Relaxed structures from a DFT study of P at the coincidence interface of Rh(111) with N-terminated wurtzite AlN(000-1)

They can include metastable forms and reference structures, such as a clean host or a free molecule. Learned potentials proposed many of the starting structures, and made any amorphous part.

A periodic cell (Al36N36PRh84), relaxed in r2SCAN with the first 30 atoms held:
157
Lattice="8.0621 4.6547 0 -8.0621 4.6547 0 0 0 25.6194" pbc="T T T"
N -0.891 1.541 21.264
N -3.59 3.099 21.264
N 1.785 3.099 21.264
N -6.266 4.657 21.264
N -0.891 4.657 21.264
N 4.484 4.657 21.264
N -3.579 6.196 21.264
N 1.796 6.196 21.264
N -0.902 7.754 21.264
Al -2.676 1.566 21.894
Al 2.699 1.566 21.894
Al -0.02 3.099 21.894
Al 5.354 3.098 21.894
Al -2.676 4.632 21.894
Al 2.699 4.632 21.894
Al 0.011 6.221 21.894
Al 2.667 7.753 21.894
Al 0.012 9.287 21.894
Rh -1.791 3.099 24.238
Rh 3.584 3.099 24.238
Rh 0.897 7.754 24.238
Rh -0.451 0.773 24.287
Rh -4.474 3.101 24.287
Rh 0.9 3.101 24.287
Rh -5.821 5.422 24.287
Rh -3.138 5.429 24.287
Rh -0.447 5.422 24.287
Rh 2.237 5.428 24.287
Rh 4.928 5.422 24.287
Rh -1.787 7.756 24.287
Rh -3.124 2.306 0.827
Rh -0.442 2.34 0.827
Rh 2.253 2.307 0.827
Rh -7.188 4.647 0.827
Rh -4.48 4.649 0.841
Rh -1.813 4.645 0.827
Rh 0.895 4.649 0.841
Rh 3.562 4.648 0.827
Rh 6.27 4.649 0.839
Rh -3.128 6.996 0.828
Rh -0.437 6.961 0.827
Rh 2.245 6.997 0.828
Rh -1.786 1.547 3.005
Rh 0.897 1.548 2.995
Rh -5.829 3.882 3.001
Rh -3.14 3.865 3.002
Rh -0.452 3.878 3.002
Rh 2.237 3.869 3.002
Rh 4.922 3.88 3.006
Rh -4.47 6.202 3.002
Rh -1.794 6.199 2.995
Rh 0.9 6.202 3.002
Rh 3.58 6.204 2.995
Rh -0.451 8.522 3.005
Rh -0.443 0.772 5.179
Rh -4.487 3.101 5.191
Rh -1.795 3.101 5.184
Rh 0.899 3.099 5.185
Rh 3.579 3.095 5.185
Rh -5.821 5.428 5.19
Rh -3.138 5.419 5.19
Rh -0.452 5.419 5.185
Rh 2.233 5.429 5.184
Rh 4.92 5.43 5.18
Rh -1.796 7.746 5.18
Rh 0.897 7.752 5.184
Rh -0.42 2.32 7.34
Rh 6.268 4.65 7.34
Rh 3.567 4.676 7.34
Rh -0.467 6.952 7.34
Rh -3.167 2.328 7.356
Rh 2.245 2.333 7.375
Rh -1.789 4.636 7.375
Rh 0.893 4.649 7.384
Rh -7.151 4.671 7.357
Rh -4.482 4.65 7.398
Rh -3.127 6.95 7.355
Rh 2.223 6.979 7.375
Rh -1.78 1.697 9.443
Rh 4.787 3.813 9.441
Rh -0.33 8.439 9.444
Rh 0.903 1.547 9.617
Rh -5.816 3.908 9.591
Rh -3.174 3.865 9.589
Rh -0.441 3.919 9.573
Rh 2.193 3.859 9.573
Rh -4.457 6.176 9.59
Rh -1.799 6.189 9.615
Rh 0.927 6.169 9.572
Rh 3.572 6.209 9.616
P 6.266 4.651 10.818
Rh -1.759 3.106 11.676
Rh 3.557 3.127 11.676
Rh 0.88 7.713 11.678
Rh -4.644 3.141 11.834
Rh 0.794 3.117 11.809
Rh -3.094 5.265 11.831
Rh 2.265 5.329 11.807
Rh -5.71 5.546 11.834
Rh -0.384 5.496 11.808
Rh -0.196 0.732 12.062
Rh 4.827 5.665 12.061
Rh -1.95 7.551 12.059
N -5.348 3.099 13.87
N 0.012 3.098 13.857
N -2.703 4.671 13.868
N 2.68 4.66 13.855
N -5.388 6.177 13.87
N -0.006 6.189 13.855
N -0.004 0.022 14.003
N 5.351 6.184 14.003
N -2.662 7.741 14.002
Al -3.582 3.116 14.433
Al 1.793 3.094 14.393
Al -6.256 4.639 14.433
Al -0.9 4.649 14.392
Al -3.6 6.193 14.432
Al 1.793 6.204 14.392
Al -0.907 1.573 14.473
Al 4.461 4.627 14.472
Al -0.868 7.748 14.473
N -3.58 3.107 16.333
N 1.796 3.097 16.305
N -6.264 4.643 16.333
N -0.899 4.646 16.304
N -3.592 6.199 16.332
N 1.79 6.206 16.304
N -0.9 1.563 16.358
N 4.466 4.638 16.358
N -0.879 7.748 16.358
Al 0.005 3.108 16.902
Al 2.676 4.649 16.902
Al -8.056 4.656 16.906
Al -2.686 4.653 16.903
Al -5.378 6.201 16.903
Al 0.006 6.192 16.902
Al 5.366 6.203 16.906
Al -2.685 7.744 16.906
Al 2.689 7.75 16.903
N 0.002 3.104 18.794
N 2.683 4.649 18.794
N -2.684 4.65 18.795
N -5.376 6.204 18.795
N 0.004 6.198 18.794
N 5.373 6.203 18.799
N -2.687 7.75 18.799
N 2.686 7.75 18.795
N 0.003 9.306 18.798
Al -0.895 1.547 19.367
Al -3.585 3.099 19.37
Al 1.789 3.099 19.373
Al -6.269 4.652 19.37
Al -0.893 4.653 19.373
Al 4.479 4.651 19.367
Al -3.582 6.199 19.37
Al 1.793 6.199 19.373
Al -0.895 7.753 19.367

A slab (Al36N36PRh84, net moment 6.1 μB), relaxed in r2SCAN with the first 30 atoms held:
157
Lattice="8.0621 4.6547 0 -8.0621 4.6547 0 0 0 36.51" pbc="T T F"
N -0.891 1.541 13.892
N -3.589 3.099 13.892
N 1.785 3.099 13.892
N -6.266 4.657 13.892
N -0.891 4.657 13.892
N 4.484 4.657 13.892
N -3.578 6.196 13.892
N 1.796 6.196 13.892
N -0.902 7.754 13.892
Al -2.676 1.566 14.522
Al 2.699 1.566 14.522
Al -0.02 3.099 14.522
Al 5.354 3.098 14.522
Al -2.675 4.632 14.522
Al 2.699 4.632 14.522
Al 0.012 6.221 14.522
Al 2.667 7.753 14.522
Al 0.012 9.287 14.522
Rh -0.451 0.773 16.915
Rh -4.474 3.101 16.915
Rh -1.79 3.099 16.866
Rh 0.9 3.101 16.915
Rh 3.584 3.099 16.866
Rh -5.821 5.422 16.915
Rh -3.138 5.429 16.915
Rh -0.447 5.422 16.915
Rh 2.237 5.428 16.915
Rh 4.928 5.422 16.915
Rh -1.787 7.756 16.915
Rh 0.897 7.754 16.866
P 3.583 3.101 5.432
N 2.817 1.732 6.419
N 5.152 3.08 6.419
N 2.822 4.42 6.402
N -5.355 3.093 6.499
N -0.003 6.183 6.499
N 0.017 3.084 6.623
N 5.381 6.18 6.623
N 0 9.308 6.589
N -2.676 4.632 6.722
Al 1.802 6.187 6.816
Al -6.19 4.666 6.855
Al -0.947 7.693 6.854
Al -0.923 1.596 7.009
Al -3.603 3.031 6.98
Al -0.825 4.636 6.979
Al 1.714 3.087 7.153
Al 4.529 4.713 7.154
Al -3.56 6.164 7.194
N -6.262 4.689 8.839
N 1.817 6.16 8.839
N -0.932 7.767 8.839
N -0.888 1.537 8.967
N -3.576 3.113 8.952
N 1.801 3.098 9.018
N 4.477 4.642 9.018
N -0.91 4.652 8.951
N -3.581 6.2 9.036
Al 0.012 6.211 9.394
Al 2.676 7.749 9.395
Al 0.005 9.298 9.445
Al -2.678 1.561 9.494
Al -0.015 3.098 9.494
Al -2.675 4.631 9.538
Al 2.683 4.66 9.536
Al -5.387 6.194 9.546
Al -2.672 7.761 9.546
N -2.685 1.553 11.418
N -0.004 3.101 11.418
N -2.684 4.646 11.439
N 2.685 4.656 11.436
N -5.378 6.195 11.438
N 0.006 6.213 11.361
N -2.678 7.754 11.438
N 2.677 7.755 11.362
N 0.008 9.293 11.382
Al -0.891 1.541 11.963
Al -3.596 3.096 11.965
Al 1.782 3.101 11.979
Al -6.272 4.638 11.974
Al -0.885 4.662 11.965
Al 4.484 4.66 11.979
Al -3.578 6.196 11.985
Al 1.787 6.212 11.963
Al -0.883 7.75 11.973
Rh -3.124 2.305 19.093
Rh -0.442 2.341 19.093
Rh 2.25 2.306 19.093
Rh -7.188 4.647 19.093
Rh -4.48 4.649 19.105
Rh -1.813 4.647 19.093
Rh 0.894 4.649 19.105
Rh 3.562 4.647 19.093
Rh 6.269 4.649 19.105
Rh -3.13 6.995 19.093
Rh -0.437 6.96 19.092
Rh 2.245 6.995 19.092
Rh -1.786 1.546 21.28
Rh 0.893 1.546 21.276
Rh -5.83 3.879 21.281
Rh -3.141 3.865 21.281
Rh -0.455 3.879 21.281
Rh 2.234 3.865 21.28
Rh 4.92 3.879 21.281
Rh -4.474 6.2 21.28
Rh -1.795 6.2 21.276
Rh 0.901 6.2 21.28
Rh 3.58 6.2 21.276
Rh -0.454 8.52 21.28
Rh -0.451 0.77 23.477
Rh -4.482 3.096 23.478
Rh -1.795 3.096 23.478
Rh 0.893 3.096 23.477
Rh 3.58 3.096 23.478
Rh -5.827 5.424 23.477
Rh -3.138 5.425 23.477
Rh -0.452 5.424 23.477
Rh 2.236 5.425 23.477
Rh 4.923 5.424 23.477
Rh -1.794 7.751 23.477
Rh 0.893 7.751 23.478
Rh -3.139 2.321 25.682
Rh -0.451 2.32 25.682
Rh 2.236 2.321 25.682
Rh -7.169 4.648 25.682
Rh -4.482 4.648 25.682
Rh -1.794 4.648 25.682
Rh 0.893 4.648 25.682
Rh 3.581 4.648 25.683
Rh 6.267 4.648 25.682
Rh -3.138 6.975 25.682
Rh -0.451 6.976 25.682
Rh 2.236 6.975 25.682
Rh -1.795 1.545 27.862
Rh 0.893 1.545 27.862
Rh -5.826 3.872 27.862
Rh -3.138 3.873 27.862
Rh -0.451 3.872 27.862
Rh 2.236 3.873 27.862
Rh 4.924 3.872 27.862
Rh -4.483 6.2 27.862
Rh -1.795 6.2 27.862
Rh 0.892 6.2 27.862
Rh 3.58 6.2 27.862
Rh -0.451 8.527 27.862
Rh -0.454 0.767 30.015
Rh -4.485 3.095 30.015
Rh -1.797 3.095 30.014
Rh 0.89 3.095 30.015
Rh 3.577 3.095 30.015
Rh -5.829 5.423 30.014
Rh -3.141 5.422 30.015
Rh -0.454 5.423 30.014
Rh 2.234 5.422 30.015
Rh 4.921 5.423 30.014
Rh -1.798 7.75 30.015
Rh 0.89 7.75 30.015

A slab (Al36N36PRh84, net moment 6 μB), relaxed in r2SCAN with the first 30 atoms held:
157
Lattice="8.0621 4.6547 0 -8.0621 4.6547 0 0 0 36.51" pbc="T T F"
N -0.891 1.541 13.892
N -3.589 3.099 13.892
N 1.785 3.099 13.892
N -6.266 4.657 13.892
N -0.891 4.657 13.892
N 4.484 4.657 13.892
N -3.578 6.196 13.892
N 1.796 6.196 13.892
N -0.902 7.754 13.892
Al -2.676 1.566 14.522
Al 2.699 1.566 14.522
Al -0.02 3.099 14.522
Al 5.354 3.098 14.522
Al -2.675 4.632 14.522
Al 2.699 4.632 14.522
Al 0.012 6.221 14.522
Al 2.667 7.753 14.522
Al 0.012 9.287 14.522
Rh -0.451 0.773 16.915
Rh -4.474 3.101 16.915
Rh -1.79 3.099 16.866
Rh 0.9 3.101 16.915
Rh 3.584 3.099 16.866
Rh -5.821 5.422 16.915
Rh -3.138 5.429 16.915
Rh -0.447 5.422 16.915
Rh 2.237 5.428 16.915
Rh 4.928 5.422 16.915
Rh -1.787 7.756 16.915
Rh 0.897 7.754 16.866
N 0.001 3.099 6.498
N -2.686 7.754 6.498
N 2.688 7.754 6.497
N -2.686 4.651 6.666
N 2.688 4.651 6.666
N -5.374 6.202 6.666
N 0.001 6.202 6.666
N 5.376 6.202 6.666
N 0.001 9.305 6.666
Al -0.857 1.612 6.997
Al -3.657 3.099 6.997
Al 1.718 3.099 6.997
Al -6.232 4.586 6.997
Al -0.857 4.586 6.997
Al 4.518 4.586 6.997
Al -3.545 6.267 6.997
Al 1.83 6.267 6.997
Al -0.97 7.754 6.997
N -0.9 1.537 8.942
N -3.571 3.099 8.941
N 1.804 3.099 8.942
N -6.275 4.661 8.942
N -0.9 4.661 8.942
N 4.474 4.661 8.942
N -3.588 6.192 8.942
N 1.787 6.192 8.942
N -0.883 7.754 8.942
Al 0.001 3.099 9.47
Al -2.686 4.65 9.5
Al 2.689 4.65 9.5
Al -5.373 6.203 9.5
Al 0.001 6.203 9.5
Al 5.376 6.203 9.5
Al -2.687 7.754 9.47
Al 2.688 7.754 9.47
Al 0.001 9.305 9.5
N 0 3.099 11.398
N -2.685 4.649 11.414
N 2.689 4.649 11.414
N -5.373 6.203 11.414
N 0.002 6.204 11.414
N 5.377 6.204 11.414
N -2.688 7.754 11.398
N 2.687 7.754 11.398
N 0.002 9.304 11.414
Al -0.893 1.547 11.974
Al -3.586 3.099 11.974
Al 1.788 3.099 11.974
Al -6.267 4.651 11.974
Al -0.893 4.651 11.974
Al 4.482 4.651 11.974
Al -3.58 6.201 11.974
Al 1.795 6.202 11.974
Al -0.899 7.754 11.974
Rh -3.125 2.306 19.093
Rh -0.442 2.34 19.093
Rh 2.251 2.305 19.092
Rh -7.187 4.647 19.092
Rh -4.481 4.65 19.104
Rh -1.814 4.647 19.093
Rh 0.894 4.648 19.106
Rh 3.562 4.645 19.093
Rh 6.268 4.648 19.106
Rh -3.131 6.994 19.092
Rh -0.438 6.96 19.094
Rh 2.245 6.995 19.093
Rh -1.786 1.545 21.28
Rh 0.892 1.545 21.277
Rh -5.831 3.878 21.282
Rh -3.14 3.864 21.282
Rh -0.454 3.878 21.281
Rh 2.234 3.867 21.282
Rh 4.92 3.88 21.282
Rh -4.474 6.2 21.279
Rh -1.794 6.199 21.277
Rh 0.901 6.2 21.28
Rh 3.58 6.201 21.276
Rh -0.454 8.519 21.281
Rh -0.451 0.769 23.479
Rh -4.482 3.099 23.477
Rh -1.795 3.096 23.48
Rh 0.896 3.094 23.477
Rh 3.58 3.094 23.478
Rh -5.826 5.424 23.477
Rh -3.14 5.425 23.477
Rh -0.453 5.423 23.479
Rh 2.236 5.424 23.479
Rh 4.921 5.424 23.479
Rh -1.798 7.748 23.477
Rh 0.892 7.751 23.48
Rh -3.139 2.314 25.677
Rh -0.458 2.322 25.677
Rh 2.231 2.323 25.683
Rh -7.168 4.648 25.688
Rh -4.483 4.643 25.683
Rh -1.797 4.648 25.688
Rh 3.58 4.646 25.688
Rh 0.886 4.652 25.677
Rh 6.272 4.651 25.677
Rh -3.135 6.976 25.683
Rh -0.446 6.978 25.677
Rh 2.235 6.967 25.677
Rh -1.796 1.544 27.862
Rh 0.9 1.552 27.863
Rh -5.815 3.875 27.863
Rh -3.15 3.877 27.862
Rh -0.455 3.873 27.86
Rh 2.234 3.861 27.862
Rh 4.925 3.859 27.863
Rh -4.484 6.199 27.851
Rh -1.805 6.207 27.863
Rh 0.891 6.199 27.862
Rh 3.579 6.195 27.86
Rh -0.448 8.529 27.859
Rh -0.465 0.77 30.018
Rh -4.486 3.066 30.009
Rh -1.798 3.083 30.017
Rh 0.864 3.108 30.009
Rh -0.445 5.426 30.018
Rh 2.223 5.427 30.017
Rh 4.928 5.429 30.018
Rh 0.886 7.737 30.018
Rh -1.776 7.762 30.01
Rh 3.576 3.172 30.091
Rh -5.898 5.382 30.09
Rh -3.075 5.382 30.092
P -4.488 6.196 31.612

A slab (Al36N36PRh83, net moment 10 μB), relaxed in r2SCAN with the first 30 atoms held:
156
Lattice="8.0621 4.6547 0 -8.0621 4.6547 0 0 0 36.51" pbc="T T F"
N -0.891 1.541 13.892
N -3.589 3.099 13.892
N 1.785 3.099 13.892
N -6.266 4.657 13.892
N -0.891 4.657 13.892
N 4.484 4.657 13.892
N -3.578 6.196 13.892
N 1.796 6.196 13.892
N -0.902 7.754 13.892
Al -2.676 1.566 14.522
Al 2.699 1.566 14.522
Al -0.02 3.099 14.522
Al 5.354 3.098 14.522
Al -2.675 4.632 14.522
Al 2.699 4.632 14.522
Al 0.012 6.221 14.522
Al 2.667 7.753 14.522
Al 0.012 9.287 14.522
Rh -0.451 0.773 16.915
Rh -4.474 3.101 16.915
Rh -1.79 3.099 16.866
Rh 0.9 3.101 16.915
Rh 3.584 3.099 16.866
Rh -5.821 5.422 16.915
Rh -3.138 5.429 16.915
Rh -0.447 5.422 16.915
Rh 2.237 5.428 16.915
Rh 4.928 5.422 16.915
Rh -1.787 7.756 16.915
Rh 0.897 7.754 16.866
N 0.001 3.099 6.497
N -2.686 7.754 6.497
N 2.688 7.754 6.497
N -2.686 4.651 6.665
N 2.689 4.651 6.665
N -5.373 6.202 6.665
N 0.001 6.202 6.665
N 5.376 6.202 6.665
N 0.001 9.305 6.665
Al -0.857 1.613 6.997
Al -3.657 3.099 6.997
Al 1.718 3.099 6.997
Al -6.232 4.586 6.997
Al -0.857 4.586 6.997
Al 4.518 4.586 6.996
Al -3.544 6.267 6.996
Al 1.83 6.267 6.996
Al -0.97 7.754 6.996
N -0.9 1.537 8.941
N -3.571 3.099 8.941
N 1.804 3.099 8.942
N -6.275 4.661 8.941
N -0.9 4.661 8.941
N 4.474 4.661 8.941
N -3.588 6.192 8.941
N 1.787 6.192 8.941
N -0.883 7.754 8.941
Al 0.001 3.099 9.47
Al -2.686 4.65 9.5
Al 2.689 4.65 9.5
Al -5.373 6.203 9.5
Al 0.002 6.203 9.5
Al 5.376 6.203 9.5
Al -2.687 7.754 9.47
Al 2.688 7.754 9.47
Al 0.001 9.305 9.5
N 0 3.099 11.399
N -2.685 4.649 11.414
N 2.689 4.649 11.414
N -5.373 6.203 11.414
N 0.002 6.204 11.414
N 5.377 6.204 11.414
N -2.688 7.754 11.398
N 2.687 7.754 11.398
N 0.002 9.304 11.414
Al -0.892 1.547 11.974
Al -3.586 3.099 11.974
Al 1.788 3.099 11.974
Al -6.267 4.651 11.974
Al -0.892 4.651 11.974
Al 4.482 4.651 11.974
Al -3.58 6.201 11.974
Al 1.795 6.202 11.974
Al -0.899 7.754 11.974
Rh -3.125 2.305 19.093
Rh -0.441 2.34 19.093
Rh 2.251 2.306 19.093
Rh -7.188 4.648 19.093
Rh -1.813 4.648 19.093
Rh 0.896 4.648 19.105
Rh 3.562 4.646 19.094
Rh 6.268 4.648 19.105
Rh -4.48 4.651 19.105
Rh -3.13 6.995 19.093
Rh -0.437 6.96 19.093
Rh 2.246 6.995 19.093
Rh -1.785 1.546 21.279
Rh 0.891 1.545 21.279
Rh -5.829 3.88 21.279
Rh -3.14 3.865 21.279
Rh -0.454 3.88 21.279
Rh 2.236 3.866 21.283
Rh 4.921 3.879 21.283
Rh -4.473 6.201 21.283
Rh -1.791 6.199 21.279
Rh 0.902 6.201 21.279
Rh 3.582 6.205 21.279
Rh -0.452 8.521 21.279
Rh -0.449 0.771 23.477
Rh -4.481 3.096 23.477
Rh -1.794 3.097 23.476
Rh 0.896 3.096 23.478
Rh 3.581 3.097 23.484
Rh -5.826 5.426 23.478
Rh -3.137 5.427 23.478
Rh -0.452 5.425 23.477
Rh 2.24 5.425 23.478
Rh 4.922 5.423 23.478
Rh -1.795 7.75 23.478
Rh 0.894 7.752 23.476
Rh -3.133 2.318 25.683
Rh -0.449 2.326 25.683
Rh 2.235 2.321 25.688
Rh -7.162 4.647 25.684
Rh -4.481 4.635 25.66
Rh -1.798 4.647 25.683
Rh 0.882 4.656 25.66
Rh 3.582 4.652 25.688
Rh 6.281 4.656 25.659
Rh -3.134 6.974 25.688
Rh -0.451 6.982 25.683
Rh 2.233 6.972 25.683
Rh -1.796 1.541 27.863
Rh 0.878 1.537 27.864
Rh -5.822 3.877 27.864
Rh -3.14 3.877 27.863
Rh -0.445 3.873 27.863
Rh 2.244 3.869 27.874
Rh 4.918 3.869 27.873
Rh -4.482 6.208 27.874
Rh -1.778 6.191 27.863
Rh 0.895 6.197 27.863
Rh 3.581 6.219 27.863
Rh -0.454 8.529 27.864
P 3.584 3.097 29.782
Rh -0.46 0.764 30.017
Rh -4.484 3.104 30.018
Rh -1.795 3.096 30.024
Rh 0.91 3.089 30.028
Rh -5.823 5.444 30.028
Rh -3.141 5.442 30.027
Rh -0.445 5.42 30.017
Rh 2.252 5.41 30.028
Rh 4.906 5.412 30.028
Rh -1.817 7.742 30.029
Rh 0.892 7.751 30.025
